Relaxed crystal structures

Cd12Zn3GeSe16 (I-43m), relaxed in r2SCAN+rVV10:
{"group": "I-43m", "cell": {"a": 12.048}, "sites": [["Cd", "24g", 0.2462, 0.2462, 0.4996], ["Zn", "6b", 0, 0.5, 0.5], ["Ge", "2a", 0, 0, 0], ["Se", "8c", 0.1291, 0.1291, 0.1291], ["Se", "24g", 0.117, 0.117, 0.6199]]}

PbCd12Zn3Se16 (I-43m), relaxed in r2SCAN+rVV10:
{"group": "I-43m", "cell": {"a": 12.101}, "sites": [["Pb", "2a", 0, 0, 0], ["Cd", "24g", 0.2436, 0.2436, 0.4989], ["Zn", "6b", 0, 0.5, 0.5], ["Se", "8c", 0.1387, 0.1387, 0.1387], ["Se", "24g", 0.1159, 0.1159, 0.6205]]}

SrCd11Zn4Se16 (I-42m), relaxed in r2SCAN+rVV10:
{"group": "I-42m", "cell": {"a": 12.105, "c": 11.969}, "sites": [["Sr", "2a", 0, 0, 0], ["Cd", "2b", 0, 0, 0.5], ["Cd", "4c", 0, 0.5, 0], ["Cd", "16j", 0.0003, 0.2543, 0.2528], ["Zn", "8i", 0.2451, 0.2451, 0.5023], ["Se", "8i", 0.1281, 0.1281, 0.6212], ["Se", "8i", 0.1438, 0.1438, 0.1304], ["Se", "16j", 0.1299, 0.3678, 0.8837]]}

Cd12Zn3SiSe16 (I-43m), relaxed in r2SCAN+rVV10:
{"group": "I-43m", "cell": {"a": 12.036}, "sites": [["Cd", "24g", 0.2468, 0.2468, 0.4997], ["Zn", "6b", 0, 0.5, 0.5], ["Si", "2a", 0, 0, 0], ["Se", "8c", 0.126, 0.126, 0.126], ["Se", "24g", 0.1173, 0.1173, 0.6198]]}

Cd12Zn4Se15S (R3m), relaxed in r2SCAN+rVV10:
{"group": "R3m", "cell": {"a": 16.885, "c": 10.326}, "sites": [["Cd", "9b", 0.0807, 0.9193, 0], ["Cd", "9b", 0.2503, 0.7497, 0.3286], ["Cd", "18c", 0.0833, 0.416, 0.9972], ["Zn", "3a", 0, 0, 0.3202], ["Zn", "9b", 0.1665, 0.8335, 0.6641], ["Se", "9b", 0.0872, 0.9128, 0.7446], ["Se", "9b", 0.1667, 0.8333, 0.4256], ["Se", "9b", 0.2547, 0.7453, 0.0737], ["Se", "18c", 0.0886, 0.4138, 0.7424], ["S", "3a", 0, 0, 0.0927]]}

Cd12Zn3SnSe16 (I-43m), relaxed in r2SCAN+rVV10:
{"group": "I-43m", "cell": {"a": 12.092}, "sites": [["Cd", "24g", 0.2441, 0.2441, 0.4987], ["Zn", "6b", 0, 0.5, 0.5], ["Sn", "2a", 0, 0, 0], ["Se", "8c", 0.1364, 0.1364, 0.1364], ["Se", "24g", 0.1162, 0.1162, 0.6203]]}

Cd12Zn3SnSe16 (I-43m), relaxed in HSEsol:
{"group": "I-43m", "cell": {"a": 12.042}, "sites": [["Cd", "24g", 0.2444, 0.2444, 0.4991], ["Zn", "6b", 0, 0.5, 0.5], ["Sn", "2a", 0, 0, 0], ["Se", "8c", 0.136, 0.136, 0.136], ["Se", "24g", 0.1168, 0.1168, 0.6207]]}

MgCd11Zn4Se16 (I-42m), relaxed in r2SCAN+rVV10:
{"group": "I-42m", "cell": {"a": 11.946, "c": 11.944}, "sites": [["Mg", "2a", 0, 0, 0], ["Cd", "2b", 0, 0, 0.5], ["Cd", "4c", 0, 0.5, 0], ["Cd", "16j", 0.0006, 0.249, 0.2492], ["Zn", "8i", 0.2491, 0.2491, 0.0003], ["Se", "8i", 0.1279, 0.1279, 0.1154], ["Se", "8i", 0.1317, 0.1317, 0.6187], ["Se", "16j", 0.1311, 0.3685, 0.3808]]}

Cd12Zn4TeSe15 (R3m), relaxed in r2SCAN+rVV10:
{"group": "R3m", "cell": {"a": 16.987, "c": 10.421}, "sites": [["Cd", "9b", 0.0837, 0.9163, 0], ["Cd", "9b", 0.2457, 0.7543, 0.3408], ["Cd", "18c", 0.0847, 0.4171, 0.0032], ["Zn", "3a", 0, 0, 0.3227], ["Zn", "9b", 0.1663, 0.8337, 0.6704], ["Te", "3a", 0, 0, 0.5745], ["Se", "9b", 0.0799, 0.9201, 0.253], ["Se", "9b", 0.1667, 0.8333, 0.9065], ["Se", "9b", 0.2453, 0.7547, 0.593], ["Se", "18c", 0.0084, 0.2563, 0.5898]]}

CaCd11Zn4Se16 (I-42m), relaxed in r2SCAN+rVV10:
{"group": "I-42m", "cell": {"a": 12.057, "c": 11.946}, "sites": [["Ca", "2a", 0, 0, 0], ["Cd", "2b", 0, 0, 0.5], ["Cd", "4c", 0, 0.5, 0], ["Cd", "16j", 0.0006, 0.2526, 0.2512], ["Zn", "8i", 0.2465, 0.2465, 0.5016], ["Se", "8i", 0.1291, 0.1291, 0.6207], ["Se", "8i", 0.1381, 0.1381, 0.124], ["Se", "16j", 0.1307, 0.3683, 0.8827]]}
